Relaxed surfaces of BaSrPb6 (P3m1)

Miller indices refer to the conventional cell with roughly a = 7.3 Å, c = 17.6 Å. A slab's termination, or an adsorbate's site, needn't be the most stable one. Unless it was free, the lattice is the bulk crystal's, which may come from another functional.

A (0001) slab (3 Ba, 18 Pb and 3 Sr atoms), relaxed in RPBE with the first 15 atoms held:
24
Lattice="7.4075 0 0 -3.7038 6.4151 0 0 0 30.8991" pbc="T T F"
Pb 0 2.013 10.945
Pb -1.96 5.409 10.945
Pb 1.96 5.409 10.945
Sr 3.704 2.138 11.175
Pb -1.625 3.339 13.938
Pb 1.625 3.339 13.938
Pb 0 6.153 13.938
Ba 0 0 14.095
Sr 3.704 2.138 16.848
Pb 0 2.281 17.022
Pb -1.729 5.275 17.022
Pb 1.729 5.275 17.022
Pb 1.795 1.036 19.854
Pb 5.613 1.036 19.854
Pb 3.704 4.343 19.854
Ba 0 4.277 7.926
Pb 1.979 1.143 8.205
Pb 5.429 1.143 8.205
Pb 3.704 4.13 8.205
Sr 0 4.277 20.032
Pb 3.704 0.288 22.678
Pb 2.102 3.063 22.678
Pb 5.306 3.063 22.678
Ba 0 0 22.998

A (0001) slab (3 Ba, 18 Pb and 3 Sr atoms), relaxed in RPBE with the first 16 atoms held:
24
Lattice="7.4075 0 0 -3.7038 6.4151 0 0 0 30.8991" pbc="T T F"
Ba 0 4.277 6.676
Pb 1.979 1.143 6.955
Pb 5.429 1.143 6.955
Pb 3.704 4.13 6.955
Pb 0 2.013 9.695
Pb -1.96 5.409 9.695
Pb 1.96 5.409 9.695
Sr 3.704 2.138 9.925
Pb -1.625 3.339 12.688
Pb 1.625 3.339 12.688
Pb 0 6.153 12.688
Ba 0 0 12.845
Sr 3.704 2.138 15.598
Pb 0 2.281 15.772
Pb -1.729 5.275 15.772
Pb 1.729 5.275 15.772
Pb 1.844 1.065 18.688
Pb 5.563 1.065 18.688
Pb 3.704 4.285 18.688
Sr 0 4.277 18.796
Pb 3.704 0.275 21.49
Pb 2.09 3.07 21.49
Pb 5.317 3.07 21.49
Ba 0 0 21.79

A (0001) slab with O added as an adsorbate (3 Ba, 1 O, 18 Pb and 3 Sr atoms), relaxed in RPBE with the first 16 atoms held:
25
Lattice="7.4075 0 0 -3.7038 6.4151 0 0 0 30.8991" pbc="T T F"
Ba 0 0 6.651
Pb 3.704 0.288 6.971
Pb 2.102 3.063 6.971
Pb 5.306 3.063 6.971
Sr 0 4.277 9.617
Pb 1.795 1.036 9.795
Pb 5.613 1.036 9.795
Pb 3.704 4.343 9.795
Pb 0 2.281 12.627
Pb -1.729 5.275 12.627
Pb 1.729 5.275 12.627
Sr 3.704 2.138 12.801
Ba 0 0 15.554
Pb -1.625 3.339 15.711
Pb 1.625 3.339 15.711
Pb 0 6.153 15.711
Sr 3.706 2.137 18.376
Pb -1.68 5.247 18.575
Pb 0.005 2.064 18.916
Pb 1.919 5.379 18.916
Pb 5.515 1.093 21.446
Pb 1.9 1.199 21.567
Pb 3.615 4.17 21.567
Ba -0.092 4.33 22.173
O 1.884 3.189 22.727

A (0001) slab with O added as an adsorbate (3 Ba, 1 O, 18 Pb and 3 Sr atoms), relaxed in RPBE with the first 16 atoms held:
25
Lattice="7.4075 0 0 -3.7038 6.4151 0 0 0 30.8991" pbc="T T F"
Ba 0 4.277 6.676
Pb 1.979 1.143 6.955
Pb 5.429 1.143 6.955
Pb 3.704 4.13 6.955
Pb 0 2.013 9.695
Pb -1.96 5.409 9.695
Pb 1.96 5.409 9.695
Sr 3.704 2.138 9.925
Pb -1.625 3.339 12.688
Pb 1.625 3.339 12.688
Pb 0 6.153 12.688
Ba 0 0 12.845
Sr 3.704 2.138 15.598
Pb 0 2.281 15.772
Pb -1.729 5.275 15.772
Pb 1.729 5.275 15.772
Pb 1.59 0.918 18.52
Sr 0.016 4.286 18.76
Pb 5.521 1.113 18.894
Pb 3.724 4.225 18.894
Pb 5.439 3.14 21.536
Pb 4.026 0.149 21.718
Pb 2.142 3.412 21.718
Ba 0.292 0.169 22.121
O 2.03 5.449 22.768

A (0001) slab with O added as an adsorbate (3 Ba, 1 O, 18 Pb and 3 Sr atoms), relaxed in RPBE with the first 16 atoms held:
25
Lattice="7.4075 0 0 -3.7038 6.4151 0 0 0 30.8991" pbc="T T F"
Ba 0 0 6.651
Pb 3.704 0.288 6.971
Pb 2.102 3.063 6.971
Pb 5.306 3.063 6.971
Sr 0 4.277 9.617
Pb 1.795 1.036 9.795
Pb 5.613 1.036 9.795
Pb 3.704 4.343 9.795
Pb 0 2.281 12.627
Pb -1.729 5.275 12.627
Pb 1.729 5.275 12.627
Sr 3.704 2.138 12.801
Ba 0 0 15.554
Pb -1.625 3.339 15.711
Pb 1.625 3.339 15.711
Pb 0 6.153 15.711
Sr 3.704 2.07 18.379
Pb 0 1.948 18.79
Pb -1.958 5.293 18.758
Pb 1.958 5.293 18.758
Pb 3.704 4.134 21.401
Pb 1.768 1.171 21.561
Pb 5.64 1.171 21.561
Ba 0 4.411 22.074
O 0 2.136 22.669

A (0001) slab with O added as an adsorbate (3 Ba, 1 O, 18 Pb and 3 Sr atoms), relaxed in RPBE with the first 16 atoms held:
25
Lattice="7.4075 0 0 -3.7038 6.4151 0 0 0 30.8991" pbc="T T F"
Ba 0 4.277 6.676
Pb 1.979 1.143 6.955
Pb 5.429 1.143 6.955
Pb 3.704 4.13 6.955
Pb 0 2.013 9.695
Pb -1.96 5.409 9.695
Pb 1.96 5.409 9.695
Sr 3.704 2.138 9.925
Pb -1.625 3.339 12.688
Pb 1.625 3.339 12.688
Pb 0 6.153 12.688
Ba 0 0 12.845
Sr 3.704 2.138 15.598
Pb 0 2.281 15.772
Pb -1.729 5.275 15.772
Pb 1.729 5.275 15.772
Pb 1.952 0.874 18.461
Pb 5.455 0.874 18.461
Sr 0 4.05 19.062
Pb 3.704 3.701 19.318
O 0 2.845 21.113
Pb 3.704 0.725 21.412
Ba 0 0.369 21.592
Pb 1.972 3.405 22.192
Pb 5.435 3.405 22.192

A (0001) slab (3 Ba, 18 Pb and 3 Sr atoms), relaxed in RPBE with the first 16 atoms held:
24
Lattice="7.4075 0 0 -3.7038 6.4151 0 0 0 30.8991" pbc="T T F"
Ba 0 0 6.651
Pb 3.704 0.288 6.971
Pb 2.102 3.063 6.971
Pb 5.306 3.063 6.971
Sr 0 4.277 9.617
Pb 1.795 1.036 9.795
Pb 5.613 1.036 9.795
Pb 3.704 4.343 9.795
Pb 0 2.281 12.627
Pb -1.729 5.275 12.627
Pb 1.729 5.275 12.627
Sr 3.704 2.138 12.801
Ba 0 0 15.554
Pb -1.625 3.339 15.711
Pb 1.625 3.339 15.711
Pb 0 6.153 15.711
Sr 3.677 2.154 18.321
Pb -0.028 2.001 18.853
Pb -2.013 5.439 18.861
Pb 1.957 5.439 18.853
Pb 1.997 1.189 21.477
Pb 5.35 1.188 21.474
Pb 3.673 4.091 21.477
Ba -0.03 4.294 21.872
